Relaxed structures: Mg2C

Films of Mg2C with (110) faces were cut to different thicknesses. Each has the bulk's composition, and bare surfaces. The in-plane lattice was held at the bulk's, and all atoms relaxed.

Mg2C (Fm-3m), relaxed in r2SCAN:
{"group": "Fm-3m", "cell": {"a": 5.422}, "sites": [["C", "4a", 0, 0, 0], ["Mg", "8c", 0.25, 0.25, 0.25]]}

The (110) surface of Mg2C (Fm-3m), 3.8 Å film, relaxed in r2SCAN:
6
Lattice="3.8342 0 0 0 5.4224 0 0 0 14.9176" pbc="T T F"
Mg 0 1.451 6.511
Mg 0 3.972 6.511
C 1.917 2.711 6.732
C 0 0 8.185
Mg 1.917 1.26 8.406
Mg 1.917 4.162 8.406

The (110) surface of Mg2C (Fm-3m), 3.8 Å film, relaxed in PBEsol:
6
Lattice="3.8351 0 0 0 5.4237 0 0 0 14.9176" pbc="T T F"
Mg 0 1.444 6.499
Mg 0 3.98 6.499
C 1.918 2.712 6.728
C 0 0 8.19
Mg 1.918 1.268 8.418
Mg 1.918 4.155 8.418

The (110) surface of Mg2C (Fm-3m), 7.7 Å film, relaxed in r2SCAN:
12
Lattice="3.8342 0 0 0 5.4224 0 0 0 18.7527" pbc="T T F"
Mg 0 1.452 6.489
Mg 0 3.97 6.489
C 1.917 2.711 6.659
C 0 0 8.34
Mg 1.917 1.342 8.411
Mg 1.917 4.08 8.411
Mg 0 1.369 10.342
Mg 0 4.053 10.342
C 1.917 2.711 10.413
C 0 0 12.094
Mg 1.917 1.259 12.263
Mg 1.917 4.163 12.263

The (110) surface of Mg2C (Fm-3m), 7.7 Å film, relaxed in PBEsol:
12
Lattice="3.8351 0 0 0 5.4237 0 0 0 18.7527" pbc="T T F"
Mg 0 1.448 6.483
Mg 0 3.976 6.483
C 1.918 2.712 6.649
C 0 0 8.338
Mg 1.918 1.344 8.412
Mg 1.918 4.08 8.412
Mg 0 1.368 10.341
Mg 0 4.056 10.341
C 1.918 2.712 10.414
C 0 0 12.103
Mg 1.918 1.264 12.27
Mg 1.918 4.16 12.27

The (110) surface of Mg2C (Fm-3m), 11.5 Å film, relaxed in r2SCAN:
18
Lattice="3.8342 0 0 0 5.4224 0 0 0 22.5878" pbc="T T F"
Mg 0 1.453 6.484
Mg 0 3.969 6.484
C 1.917 2.711 6.648
C 0 0 8.363
Mg 1.917 1.351 8.41
Mg 1.917 4.072 8.41
Mg 0 1.364 10.335
Mg 0 4.058 10.335
C 1.917 2.711 10.37
C 0 0 12.218
Mg 1.917 1.347 12.253
Mg 1.917 4.075 12.253
Mg 0 1.36 14.177
C 1.917 2.711 14.224
Mg 0 4.062 14.177
C 0 0 15.939
Mg 1.917 1.258 16.104
Mg 1.917 4.164 16.104

The (110) surface of Mg2C (Fm-3m), 11.5 Å film, relaxed in PBEsol:
18
Lattice="3.8351 0 0 0 5.4237 0 0 0 22.5878" pbc="T T F"
Mg 0 1.449 6.477
Mg 0 3.975 6.477
C 1.918 2.712 6.639
C 0 0 8.36
Mg 1.918 1.352 8.41
Mg 1.918 4.071 8.41
Mg 0 1.364 10.334
Mg 0 4.06 10.334
C 1.918 2.712 10.369
C 0 0 12.218
Mg 1.918 1.348 12.254
Mg 1.918 4.076 12.254
Mg 0 1.36 14.178
C 1.918 2.712 14.227
Mg 0 4.064 14.178
C 0 0 15.949
Mg 1.918 1.263 16.111
Mg 1.918 4.161 16.111

The (110) surface of Mg2C (Fm-3m), 15.3 Å film, relaxed in r2SCAN:
24
Lattice="3.8342 0 0 0 5.4224 0 0 0 26.4229" pbc="T T F"
Mg 0 1.453 6.483
Mg 0 3.969 6.483
C 1.917 2.711 6.647
C 0 0 8.368
Mg 1.917 1.352 8.411
Mg 1.917 4.07 8.411
Mg 0 1.365 10.334
Mg 0 4.057 10.334
C 1.917 2.711 10.363
C 0 0 12.239
Mg 1.917 1.356 12.252
Mg 1.917 4.066 12.252
Mg 0 1.355 14.171
C 1.917 2.711 14.184
Mg 0 4.067 14.171
C 0 0 16.06
Mg 1.917 1.346 16.088
Mg 1.917 4.076 16.088
Mg 0 1.359 18.012
Mg 0 4.063 18.012
C 1.917 2.711 18.055
C 0 0 19.776
Mg 1.917 1.258 19.94
Mg 1.917 4.164 19.94

The (110) surface of Mg2C (Fm-3m), 15.3 Å film, relaxed in PBEsol:
24
Lattice="3.8351 0 0 0 5.4237 0 0 0 26.4229" pbc="T T F"
Mg 0 1.449 6.475
Mg 0 3.974 6.475
C 1.918 2.712 6.637
C 0 0 8.364
Mg 1.918 1.353 8.409
Mg 1.918 4.07 8.409
Mg 0 1.365 10.333
Mg 0 4.058 10.333
C 1.918 2.712 10.362
C 0 0 12.238
Mg 1.918 1.356 12.252
Mg 1.918 4.068 12.252
Mg 0 1.356 14.171
C 1.918 2.712 14.185
Mg 0 4.068 14.171
C 0 0 16.061
Mg 1.918 1.347 16.09
Mg 1.918 4.077 16.09
Mg 0 1.359 18.013
Mg 0 4.065 18.013
C 1.918 2.712 18.059
C 0 0 19.786
Mg 1.918 1.263 19.948
Mg 1.918 4.161 19.948
